Relaxed point defects in VHg2In5K8Te16 (Cmm2)

Each is one defect in a periodic cell, named by the atoms that it adds and removes. Nearby atoms may have rearranged, and its site needn't be the most stable one. Unless it was free, the lattice is the bulk crystal's, which may come from another functional.

One interstitial Cu atom (CuHg4In10K16Te32V2, net moment 1.9 μB), relaxed in r2SCAN+rVV10 with the lattice free:
65
Lattice="-0.0003 -12.121 0.0232 -12.0898 -0.0002 -0.0003 -18.1351 -18.1553 -14.6417" pbc="T T T"
V -24.186 -24.179 -14.512
V -18.141 -18.063 -14.548
Te -26.286 -24.186 -13.048
Te -22.086 -24.186 -13.049
Te -28.181 -18.051 -12.99
Te -20.193 -18.051 -12.991
Te -18.14 -26.319 -12.807
Te -24.185 -20.301 -12.76
Te -24.185 -15.98 -12.763
Te -18.141 -22.08 -12.654
Cu -18.138 -16.574 -11.889
Hg -24.186 -24.233 -11.062
Hg -18.146 -18.966 -11.029
In -24.186 -18.142 -10.983
K -21.231 -15.052 -10.969
K -15.049 -15.052 -10.969
In -18.141 -24.282 -10.891
K -21.233 -21.264 -10.92
K -15.05 -21.261 -10.919
Te -18.141 -16.05 -9.314
Te -12.096 -14.233 -9.164
Te -12.096 -22.103 -9.137
Te -22.017 -18.169 -9.147
Te -14.265 -18.169 -9.147
Te -20.313 -12.124 -9.102
Te -15.969 -12.124 -9.103
Te -18.141 -20.545 -8.874
In -18.141 -18.129 -7.394
In -12.096 -18.174 -7.342
K -21.147 -15.147 -7.338
K -15.134 -15.147 -7.338
In -18.14 -12.137 -7.302
In -12.095 -12.112 -7.328
K -15.049 -9.095 -7.289
K -9.142 -9.095 -7.288
Te -16.021 -18.148 -5.478
Te -8.171 -18.147 -5.478
Te -12.096 -16 -5.542
Te -18.141 -14.293 -5.495
Te -18.14 -9.96 -5.503
Te -12.096 -8.203 -5.531
Te -14.224 -12.108 -5.431
Te -9.967 -12.109 -5.431
K -15.114 -15.133 -3.665
K -9.078 -15.133 -3.664
In -6.05 -12.125 -3.66
K -15.139 -9.059 -3.67
K -9.053 -9.059 -3.67
In -12.095 -6.029 -3.718
In -12.095 -12.069 -3.592
In -6.051 -6.019 -3.638
Te -8.212 -12.096 -1.897
Te -3.889 -12.097 -1.896
Te -14.264 -6.026 -1.949
Te -9.927 -6.026 -1.948
Te -12.096 -14.056 -1.563
Te -12.095 -10.046 -1.61
Te -6.051 -8.01 -1.617
Te -6.051 -4.037 -1.611
Hg -12.096 -5.701 -0.149
Hg -6.05 -12.102 0.011
K -9.043 -9.053 -0.023
K -3.057 -9.052 -0.023
K -9.057 -2.967 -0.006
K -3.044 -2.969 -0.006
